Relaxed structures from a DFT study of Te on Se's site at the coherent twin boundary on (111) in ZnSe (F-43m)

They can include metastable forms and reference structures, such as a clean host or a free molecule. Learned potentials proposed many of the starting structures, and made any amorphous part.

A guest at one site (Se119TeZn120), relaxed in r2SCAN:
240
Lattice="12.0207 -6.9402 0 0 13.8803 0 0 0 32.7394" pbc="T T T"
Se 6.007 -3.469 2.438
Se 10.006 -3.464 2.422
Se 0 -0.001 2.428
Se 4.008 -0.001 2.428
Se 8.011 0.002 2.438
Se 2.004 3.471 2.428
Se 6.022 3.477 2.422
Se 10.021 3.471 2.438
Se 0 6.936 2.438
Se 4.007 6.936 2.438
Se 8.017 6.942 2.438
Se 2.004 10.396 2.422
Zn 12.008 -4.62 3.224
Zn 4.02 2.321 3.224
Zn 2.004 12.709 3.224
Zn 8.011 -4.625 3.254
Zn 6.007 -1.155 3.257
Zn 10.014 -1.156 3.254
Zn 8.017 2.315 3.254
Zn 2.004 5.78 3.257
Zn 6.014 5.785 3.254
Zn 10.021 5.785 3.257
Zn 0.001 9.25 3.254
Zn 4.007 9.25 3.254
Se 8.011 -4.623 5.707
Se 12.001 -4.615 5.671
Se 6.006 -1.154 5.713
Se 10.013 -1.156 5.707
Se 4.028 2.325 5.671
Se 8.017 2.317 5.707
Se 2.004 5.777 5.712
Se 6.016 5.784 5.707
Se 10.023 5.786 5.713
Se 0.002 9.249 5.707
Se 4.005 9.249 5.707
Se 2.004 12.7 5.671
Zn 2.004 1.157 6.396
Zn 10.016 -5.778 6.532
Zn 8.01 -2.311 6.535
Zn 12.016 -2.315 6.532
Zn 6.012 1.162 6.532
Zn 10.018 1.157 6.529
Zn 4.013 4.626 6.532
Zn 8.019 4.629 6.535
Zn 2.004 8.091 6.535
Zn 6.011 8.097 6.529
Zn 0.004 11.563 6.532
Zn 4.004 11.563 6.532
Se 8.006 -2.309 8.995
Se 11.998 -2.281 8.994
Te 2.003 1.157 8.995
Se 6.05 1.161 8.994
Se 10.018 1.157 8.99
Se 8.022 4.631 8.995
Se 12.005 4.59 8.994
Se 4.03 4.659 8.994
Se 2.004 8.088 8.995
Se 6.011 8.097 8.99
Se 9.978 8.101 8.995
Se 4.023 11.531 8.995
Zn 6.004 -1.153 9.818
Zn 9.997 -1.142 9.821
Zn 8.037 2.323 9.821
Zn 12.018 2.288 9.821
Zn 2.004 5.776 9.818
Zn 6.031 5.798 9.821
Zn 10.024 5.787 9.818
Zn 4.01 9.228 9.821
Zn 7.991 9.264 9.821
Zn 11.911 -4.563 9.867
Zn 4.117 2.377 9.866
Zn 2.004 12.597 9.866
Se 8.009 -4.622 12.275
Se 11.999 -4.615 12.309
Se 6.009 -1.156 12.271
Se 10.011 -1.155 12.275
Se 4.028 2.326 12.309
Se 8.019 2.318 12.275
Se 2.004 5.782 12.271
Se 6.017 5.786 12.275
Se 10.019 5.784 12.271
Se 0.002 9.246 12.275
Se 4.006 9.247 12.275
Se 2.004 12.699 12.309
Zn 9.999 -3.459 13.116
Zn 4.01 -0.002 13.094
Zn 8.011 0.005 13.092
Zn 12.018 -0.005 13.092
Zn 2.004 3.473 13.094
Zn 6.029 3.481 13.116
Zn 10.023 3.47 13.092
Zn 4.01 6.935 13.092
Zn 8.017 6.945 13.092
Zn 12.018 6.938 13.094
Zn 2.003 10.388 13.116
Zn 6.005 10.411 13.092
Se 6.008 -3.469 15.546
Se 0 0 15.549
Se 4.007 0 15.549
Se 8.012 0.002 15.546
Se 2.004 3.471 15.549
Se 10.02 3.471 15.546
Se 0 6.937 15.546
Se 4.008 6.937 15.546
Se 8.016 6.942 15.546
Se 10.01 -3.466 15.563
Se 6.018 3.475 15.563
Se 2.004 10.401 15.563
Zn 10.018 -5.783 16.367
Zn 4.007 -2.313 16.367
Zn 8.006 -2.309 16.37
Zn 2.004 1.157 16.364
Zn 6.01 1.157 16.367
Zn 10.017 1.157 16.362
Zn 0 4.626 16.367
Zn 4.007 4.626 16.367
Zn 8.022 4.631 16.37
Zn 2.004 8.087 16.37
Zn 6.01 8.097 16.362
Zn 0 11.567 16.367
Se 10.017 -5.784 18.819
Se 4.007 -2.313 18.82
Se 8.011 -2.312 18.822
Se 2.004 1.157 18.817
Se 6.01 1.157 18.819
Se 10.017 1.157 18.815
Se 0 4.627 18.819
Se 4.007 4.627 18.819
Se 8.017 4.628 18.821
Se 2.004 8.093 18.822
Se 6.01 8.097 18.815
Se 0 11.567 18.819
Zn 8.013 -4.627 19.633
Zn 2.003 -1.157 19.634
Zn 6.008 -1.156 19.638
Zn 10.017 -1.156 19.633
Zn 0 2.313 19.634
Zn 4.007 2.313 19.634
Zn 8.015 2.313 19.633
Zn 2.003 5.781 19.638
Zn 6.011 5.784 19.633
Zn 10.019 5.784 19.638
Zn 0 9.253 19.633
Zn 4.007 9.253 19.633
Se 8.013 -4.627 22.086
Se 2.003 -1.157 22.086
Se 6.01 -1.157 22.089
Se 10.017 -1.157 22.086
Se 0 2.313 22.086
Se 4.007 2.313 22.086
Se 8.014 2.313 22.086
Se 2.003 5.783 22.089
Se 6.011 5.784 22.086
Se 10.018 5.784 22.089
Se 0 9.253 22.086
Se 4.007 9.253 22.086
Zn 6.01 -3.471 22.908
Zn 10.017 -3.47 22.907
Zn 0.001 0 22.908
Zn 4.006 0 22.908
Zn 8.014 0 22.908
Zn 2.003 3.469 22.908
Zn 6.011 3.47 22.907
Zn 10.017 3.469 22.908
Zn -0.001 6.94 22.908
Zn 4.007 6.94 22.908
Zn 8.013 6.94 22.908
Zn 2.003 10.41 22.907
Se 6.01 -3.471 25.366
Se 10.017 -3.47 25.366
Se 0.001 0 25.366
Se 4.006 0 25.366
Se 8.014 0 25.366
Se 2.003 3.469 25.366
Se 6.011 3.47 25.366
Se 10.018 3.47 25.366
Se 0 6.94 25.366
Se 4.007 6.94 25.366
Se 8.014 6.94 25.366
Se 2.003 10.409 25.366
Zn 8.013 -4.627 26.184
Zn 2.003 -1.157 26.183
Zn 6.01 -1.157 26.182
Zn 10.017 -1.157 26.184
Zn 0 2.313 26.183
Zn 4.007 2.313 26.183
Zn 8.014 2.313 26.184
Zn 2.004 5.783 26.182
Zn 6.011 5.783 26.184
Zn 10.018 5.783 26.182
Zn 0 9.253 26.184
Zn 4.007 9.253 26.184
Se 8.013 -4.627 28.636
Se 2.003 -1.157 28.635
Se 6.009 -1.156 28.633
Se 10.016 -1.156 28.636
Se 0 2.313 28.635
Se 4.007 2.313 28.635
Se 8.015 2.314 28.636
Se 2.003 5.782 28.633
Se 6.011 5.784 28.636
Se 10.019 5.784 28.633
Se 0 9.252 28.636
Se 4.007 9.252 28.636
Zn 10.017 -5.784 29.45
Zn 4.007 -2.314 29.45
Zn 8.012 -2.312 29.449
Zn 2.004 1.156 29.45
Zn 6.011 1.157 29.45
Zn 0 4.627 29.45
Zn 4.007 4.627 29.45
Zn 8.016 4.628 29.45
Zn 2.004 8.094 29.45
Zn 0 11.566 29.45
Zn 10.017 1.156 29.454
Zn 6.01 8.097 29.454
Se 10.016 -5.783 31.902
Se 8.009 -2.311 31.902
Se 12.019 -2.313 31.902
Se 2.004 1.156 31.902
Se 6.011 1.157 31.902
Se 10.017 1.156 31.908
Se 4.008 4.627 31.902
Se 8.019 4.63 31.902
Se 2.004 8.09 31.902
Se 6.01 8.097 31.908
Se 0 11.565 31.902
Se 4.007 11.565 31.902
Zn 6.009 -3.47 32.724
Zn 10.012 -3.467 32.711
Zn 4.008 -0.001 32.716
Zn 8.013 0.001 32.724
Zn 2.004 3.471 32.715
Zn 6.016 3.473 32.711
Zn 10.019 3.47 32.724
Zn 0 6.938 32.724
Zn 4.008 6.938 32.724
Zn 8.015 6.941 32.724
Zn 2.004 10.404 32.711
Zn -0.001 13.879 32.716

A guest at one site (Se119TeZn120), relaxed in r2SCAN:
240
Lattice="12.0207 -6.9402 0 0 13.8803 0 0 0 32.7394" pbc="T T T"
Se 10.016 -3.468 2.436
Se 0 0 2.439
Se 4.007 -0.026 2.401
Se 8.015 0 2.439
Se 12.019 0 2.436
Se 1.981 3.483 2.401
Se 6.033 3.483 2.401
Se 10.019 3.472 2.436
Se 4.007 6.941 2.439
Se 8.016 6.94 2.436
Se 2.005 10.409 2.436
Se 6.01 10.409 2.436
Zn 4.007 2.314 3.114
Zn 8.014 -4.627 3.251
Zn 12.019 -4.629 3.256
Zn 6.013 -1.157 3.256
Zn 10.018 -1.157 3.26
Zn 8.016 2.312 3.256
Zn 2.005 5.786 3.256
Zn 6.01 5.786 3.256
Zn 10.017 5.783 3.26
Zn 0 9.254 3.251
Zn 4.007 9.255 3.26
Zn 2.001 12.723 3.256
Se 8.014 -4.626 5.705
Se 11.981 -4.627 5.713
Se 6.03 -1.191 5.712
Se 10.023 -1.16 5.715
Te 4.007 2.314 5.705
Se 8.054 2.314 5.712
Se 1.984 5.818 5.712
Se 6.031 5.818 5.713
Se 10.012 5.78 5.715
Se 0 9.254 5.705
Se 4.007 9.26 5.715
Se 1.984 12.69 5.713
Zn 4.007 -2.309 6.546
Zn 8.032 -2.329 6.541
Zn 10.041 1.15 6.541
Zn 0.004 4.625 6.546
Zn 8.011 4.625 6.546
Zn 12.003 4.611 6.541
Zn 1.999 8.12 6.541
Zn 6.016 8.121 6.541
Zn 9.995 8.09 6.541
Zn 1.895 1.094 6.581
Zn 6.12 1.094 6.581
Zn 4.007 4.753 6.581
Se 4.007 -2.309 9.005
Se 8.019 -2.316 9.001
Se 1.984 1.145 9.031
Se 6.031 1.145 9.031
Se 10.023 1.154 9.001
Se 0.004 4.625 9.005
Se 4.007 4.65 9.031
Se 8.01 4.625 9.005
Se 12.016 4.624 9.001
Se 2.004 8.103 9.001
Se 6.011 8.103 9.001
Se 10.012 8.094 9.001
Zn 8.014 -4.627 9.825
Zn 12.008 -4.626 9.835
Zn 6.017 -1.168 9.835
Zn 10.021 -1.159 9.822
Zn 4.007 2.313 9.801
Zn 8.027 2.314 9.835
Zn 1.997 5.795 9.835
Zn 6.018 5.795 9.835
Zn 10.014 5.782 9.822
Zn 0 9.254 9.825
Zn 4.007 9.258 9.822
Zn 1.997 12.712 9.835
Se 8.014 -4.627 12.277
Se 12.016 -4.625 12.284
Se 6.011 -1.161 12.284
Se 10.017 -1.156 12.275
Se 4.007 2.313 12.263
Se 8.019 2.315 12.284
Se 2 5.787 12.284
Se 6.014 5.787 12.284
Se 10.018 5.784 12.275
Se 0 9.254 12.277
Se 4.007 9.253 12.275
Se 2.003 12.719 12.284
Zn 10.014 -3.467 13.097
Zn -0.001 0 13.094
Zn 4.007 0.003 13.09
Zn 8.015 0 13.094
Zn 12.017 0.002 13.097
Zn 2.006 3.469 13.09
Zn 6.008 3.469 13.089
Zn 10.021 3.473 13.097
Zn 4.007 6.941 13.094
Zn 8.018 6.942 13.097
Zn 2.004 10.406 13.097
Zn 6.01 10.406 13.097
Se 6.01 -3.471 15.549
Se 10.016 -3.469 15.549
Se 0 0 15.547
Se 4.007 0.001 15.543
Se 8.014 0 15.547
Se 2.004 3.47 15.543
Se 6.01 3.47 15.543
Se 10.018 3.471 15.549
Se -0.001 6.941 15.549
Se 4.007 6.94 15.547
Se 8.015 6.941 15.549
Se 2.004 10.409 15.549
Zn 10.018 -5.783 16.364
Zn 4.007 -2.312 16.361
Zn 8.013 -2.313 16.364
Zn 2.004 1.157 16.361
Zn 6.01 1.157 16.361
Zn 10.016 1.157 16.364
Zn 0.001 4.626 16.361
Zn 4.007 4.626 16.361
Zn 8.013 4.626 16.361
Zn 2.004 8.096 16.364
Zn 6.01 8.096 16.364
Zn 0.001 11.567 16.364
Se 10.017 -5.783 18.816
Se 4.007 -2.313 18.814
Se 8.014 -2.313 18.816
Se 2.004 1.157 18.814
Se 6.01 1.157 18.814
Se 10.017 1.157 18.816
Se 0 4.627 18.814
Se 4.007 4.627 18.814
Se 8.013 4.627 18.814
Se 2.003 8.097 18.816
Se 6.01 8.097 18.816
Se 0 11.567 18.816
Zn 8.014 -4.627 19.631
Zn 2.004 -1.156 19.631
Zn 6.01 -1.156 19.631
Zn 10.018 -1.157 19.631
Zn 0 2.314 19.631
Zn 4.007 2.313 19.63
Zn 8.013 2.314 19.631
Zn 2.003 5.783 19.631
Zn 6.01 5.783 19.631
Zn 10.016 5.783 19.631
Zn 0 9.254 19.631
Zn 4.007 9.254 19.631
Se 8.014 -4.627 22.083
Se 2.004 -1.157 22.083
Se 6.01 -1.157 22.083
Se 10.018 -1.157 22.083
Se 0 2.314 22.083
Se 4.007 2.313 22.082
Se 8.014 2.314 22.083
Se 2.003 5.783 22.083
Se 6.011 5.783 22.083
Se 10.017 5.783 22.083
Se 0 9.254 22.083
Se 4.007 9.254 22.083
Zn 6.01 -3.47 22.905
Zn 10.017 -3.47 22.905
Zn 0 0 22.903
Zn 4.007 0 22.904
Zn 8.013 0 22.903
Zn 2.004 3.47 22.904
Zn 6.01 3.47 22.904
Zn 10.017 3.47 22.905
Zn 0 6.94 22.905
Zn 4.007 6.94 22.903
Zn 8.014 6.94 22.905
Zn 2.003 10.41 22.905
Se 6.01 -3.471 25.363
Se 10.017 -3.47 25.363
Se 0.001 0.001 25.36
Se 4.007 0 25.362
Se 8.013 0.001 25.36
Se 2.003 3.47 25.362
Se 6.01 3.47 25.362
Se 10.018 3.471 25.363
Se -0.001 6.941 25.363
Se 4.007 6.939 25.36
Se 8.015 6.941 25.363
Se 2.003 10.409 25.363
Zn 8.014 -4.627 26.183
Zn 2.003 -1.157 26.179
Zn 6.011 -1.157 26.179
Zn 10.015 -1.155 26.179
Zn 0 2.314 26.179
Zn 4.007 2.314 26.18
Zn 8.014 2.314 26.179
Zn 2.003 5.784 26.179
Zn 6.011 5.784 26.179
Zn 10.019 5.785 26.179
Zn 0 9.254 26.183
Zn 4.007 9.251 26.179
Se 8.014 -4.627 28.635
Se 2.004 -1.158 28.63
Se 6.01 -1.158 28.63
Se 10.012 -1.154 28.63
Se -0.001 2.314 28.63
Se 4.007 2.314 28.632
Se 8.015 2.314 28.63
Se 2.002 5.784 28.63
Se 6.012 5.784 28.63
Se 10.023 5.787 28.63
Se 4.007 9.248 28.63
Se 0 9.254 28.635
Zn 12.016 -2.31 29.439
Zn 2.003 1.156 29.445
Zn 6.012 1.156 29.445
Zn 4.007 4.628 29.445
Zn 8.019 4.63 29.439
Zn 4.007 11.561 29.439
Zn 10.018 -5.782 29.451
Zn 8.012 -2.313 29.451
Zn 10.016 1.158 29.451
Zn 2.003 8.096 29.451
Zn 6.011 8.096 29.451
Zn 0.002 11.567 29.451
Se 10.02 -5.781 31.905
Se 8.011 -2.312 31.905
Se 12.009 -2.306 31.89
Se 2.003 1.156 31.897
Se 6.011 1.157 31.897
Se 10.015 1.159 31.905
Se 4.007 4.628 31.897
Se 8.026 4.634 31.89
Se 2.003 8.094 31.905
Se 6.011 8.094 31.905
Se 0.003 11.568 31.905
Se 4.007 11.553 31.89
Zn 10.015 -3.468 32.722
Zn 0.002 0.001 32.723
Zn 4.007 -0.015 32.694
Zn 8.012 0.001 32.723
Zn 12.018 0.001 32.722
Zn 1.99 3.478 32.693
Zn 6.024 3.478 32.694
Zn 10.02 3.472 32.722
Zn 4.007 6.938 32.723
Zn 8.017 6.942 32.722
Zn 2.004 10.407 32.722
Zn 6.01 10.408 32.722

A guest at one site (Se119TeZn120), relaxed in r2SCAN:
240
Lattice="12.0207 -6.9402 0 0 13.8803 0 0 0 32.7394" pbc="T T T"
Se 10.015 -3.468 2.434
Se 0.001 0 2.436
Se 4.007 0 2.435
Se 8.014 0 2.436
Se 12.018 0.001 2.435
Se 2.004 3.47 2.435
Se 6.011 3.47 2.435
Se 10.02 3.472 2.434
Se 4.007 6.939 2.436
Se 8.017 6.941 2.434
Se 2.004 10.406 2.435
Se 6.01 10.406 2.434
Zn 12.018 -4.625 3.247
Zn 6.01 -1.161 3.247
Zn 8.017 2.315 3.247
Zn 2 5.785 3.247
Zn 6.014 5.784 3.247
Zn 2.004 12.72 3.247
Zn 8.014 -4.627 3.254
Zn 10.016 -1.156 3.254
Zn 4.007 2.313 3.253
Zn 10.019 5.784 3.254
Zn 0 9.253 3.254
Zn 4.007 9.252 3.254
Se 8.014 -4.627 5.707
Se 12.014 -4.623 5.698
Se 6.011 -1.165 5.698
Se 10.017 -1.156 5.707
Se 4.007 2.313 5.705
Se 8.021 2.317 5.698
Se 1.997 5.787 5.698
Se 6.018 5.787 5.698
Se 10.019 5.784 5.707
Se 0 9.253 5.708
Se 4.007 9.252 5.707
Se 2.004 12.715 5.698
Zn 10.017 -5.784 6.531
Zn 4.007 -2.315 6.53
Zn 8.015 -2.314 6.531
Zn 1.992 1.15 6.504
Zn 6.023 1.15 6.504
Zn 10.018 1.156 6.531
Zn 0 4.627 6.53
Zn 4.007 4.64 6.504
Zn 8.015 4.627 6.53
Zn 2.004 8.097 6.531
Zn 6.011 8.097 6.531
Zn 0 11.566 6.531
Se 10.017 -5.784 8.99
Se 4.007 -2.315 8.99
Se 8.015 -2.314 8.99
Se 1.982 1.144 8.957
Se 6.033 1.144 8.957
Se 10.019 1.156 8.99
Se -0.001 4.627 8.99
Se 8.015 4.627 8.99
Se 4.007 4.652 8.957
Se 2.004 8.098 8.99
Se 6.011 8.098 8.99
Se -0.001 11.566 8.99
Zn 4.007 2.313 9.675
Zn 8.014 -4.627 9.808
Zn 12.019 -4.624 9.811
Zn 6.009 -1.16 9.811
Zn 10.016 -1.156 9.813
Zn 8.016 2.316 9.811
Zn 2.001 5.783 9.811
Zn 6.014 5.783 9.811
Zn 10.019 5.784 9.813
Zn 0 9.253 9.809
Zn 4.007 9.252 9.813
Zn 2.005 12.72 9.811
Se 8.014 -4.627 12.262
Se 11.982 -4.626 12.267
Se 6.029 -1.192 12.267
Se 10.012 -1.154 12.267
Te 4.007 2.313 12.267
Se 8.053 2.314 12.267
Se 1.983 5.816 12.267
Se 6.031 5.816 12.267
Se 10.023 5.787 12.267
Se 4.007 9.246 12.267
Se 0 9.253 12.262
Se 1.985 12.689 12.267
Zn 9.995 -3.461 13.091
Zn 4.007 -0.127 13.135
Zn 0.004 0.002 13.091
Zn 8.01 0.002 13.091
Zn 12.002 0.015 13.091
Zn 1.894 3.533 13.135
Zn 6.12 3.533 13.135
Zn 10.04 3.479 13.091
Zn 4.007 6.936 13.091
Zn 8.033 6.955 13.091
Zn 2 10.386 13.091
Zn 6.014 10.386 13.091
Se 10.012 -3.466 15.546
Se 0.001 0 15.543
Se 8.013 0 15.544
Se 12.014 0.002 15.546
Se 10.023 3.474 15.546
Se 4.007 6.938 15.543
Se 8.021 6.942 15.546
Se 2.005 10.403 15.546
Se 6.009 10.403 15.546
Se 4.007 -0.025 15.579
Se 1.982 3.482 15.579
Se 6.032 3.482 15.579
Zn 10.02 -5.779 16.363
Zn 8.008 -2.314 16.363
Zn 12.002 -2.303 16.387
Zn 2.001 1.155 16.364
Zn 6.013 1.155 16.364
Zn 10.015 1.161 16.364
Zn 4.007 4.629 16.364
Zn 8.033 4.637 16.387
Zn 2.001 8.091 16.364
Zn 6.013 8.091 16.363
Zn 4.007 11.545 16.387
Zn 0.006 11.567 16.363
Se 10.019 -5.782 18.817
Se 8.011 -2.313 18.817
Se 12.013 -2.309 18.834
Se 2.003 1.156 18.82
Se 6.011 1.156 18.82
Se 10.016 1.158 18.817
Se 4.007 4.627 18.819
Se 8.022 4.631 18.834
Se 2.003 8.094 18.817
Se 6.011 8.094 18.817
Se 0.003 11.567 18.817
Se 4.007 11.557 18.834
Zn 8.014 -4.627 19.633
Zn 2.004 -1.157 19.638
Zn 6.01 -1.157 19.638
Zn 10.009 -1.152 19.641
Zn 0.001 2.313 19.638
Zn 4.007 2.313 19.635
Zn 8.014 2.313 19.638
Zn 2.004 5.782 19.638
Zn 6.01 5.783 19.638
Zn 10.026 5.788 19.641
Zn 4.007 9.244 19.641
Zn 0 9.253 19.633
Se 8.014 -4.627 22.086
Se 2.004 -1.157 22.09
Se 6.011 -1.157 22.09
Se 10.015 -1.155 22.092
Se 0 2.313 22.09
Se 4.007 2.313 22.088
Se 8.014 2.313 22.09
Se 2.004 5.783 22.09
Se 6.01 5.783 22.09
Se 10.02 5.785 22.092
Se 4.007 9.25 22.092
Se 0 9.253 22.086
Zn 6.011 -3.471 22.91
Zn 10.017 -3.47 22.91
Zn 0.002 0.001 22.914
Zn 4.007 0 22.91
Zn 8.012 0.001 22.914
Zn 2.004 3.47 22.91
Zn 6.01 3.469 22.91
Zn 10.018 3.47 22.91
Zn 0 6.94 22.91
Zn 4.007 6.937 22.914
Zn 8.014 6.94 22.91
Zn 2.003 10.409 22.91
Se 6.011 -3.471 25.368
Se 10.017 -3.47 25.368
Se 0.001 0 25.371
Se 4.007 0 25.369
Se 8.014 0 25.371
Se 2.004 3.47 25.369
Se 6.011 3.47 25.369
Se 10.018 3.47 25.368
Se 0 6.94 25.368
Se 4.007 6.939 25.371
Se 8.014 6.94 25.368
Se 2.004 10.41 25.368
Zn 8.014 -4.627 26.186
Zn 2.004 -1.157 26.187
Zn 6.01 -1.157 26.187
Zn 10.018 -1.157 26.186
Zn 0 2.314 26.187
Zn 4.007 2.313 26.187
Zn 8.014 2.314 26.187
Zn 2.003 5.783 26.187
Zn 6.011 5.783 26.187
Zn 10.017 5.783 26.186
Zn 0 9.253 26.186
Zn 4.007 9.253 26.186
Se 8.014 -4.627 28.638
Se 2.004 -1.157 28.638
Se 6.01 -1.157 28.638
Se 10.018 -1.157 28.638
Se 0 2.313 28.638
Se 4.007 2.313 28.638
Se 8.014 2.313 28.638
Se 2.003 5.783 28.638
Se 6.011 5.783 28.638
Se 10.018 5.783 28.638
Se 0 9.253 28.638
Se 4.007 9.253 28.638
Zn 10.018 -5.784 29.453
Zn 4.007 -2.314 29.455
Zn 8.014 -2.314 29.453
Zn 2.004 1.156 29.454
Zn 6.011 1.156 29.454
Zn 10.017 1.156 29.453
Zn 0 4.627 29.455
Zn 4.007 4.626 29.454
Zn 8.014 4.627 29.455
Zn 2.004 8.096 29.453
Zn 6.011 8.096 29.453
Zn 0.001 11.567 29.453
Se 10.018 -5.783 31.906
Se 4.007 -2.314 31.907
Se 8.013 -2.313 31.906
Se 2.004 1.156 31.906
Se 6.011 1.156 31.906
Se 10.017 1.157 31.906
Se 0 4.627 31.907
Se 4.007 4.626 31.906
Se 8.015 4.627 31.907
Se 2.004 8.095 31.906
Se 6.011 8.095 31.906
Se 0.001 11.567 31.906
Zn 10.016 -3.47 32.721
Zn 0 0 32.722
Zn 4.007 0 32.722
Zn 8.014 0 32.722
Zn 2.004 3.47 32.722
Zn 6.011 3.47 32.722
Zn 10.019 3.471 32.722
Zn -0.001 6.94 32.722
Zn 4.007 6.94 32.722
Zn 8.016 6.94 32.721
Zn 2.004 10.408 32.722
Zn 6.011 10.408 32.722
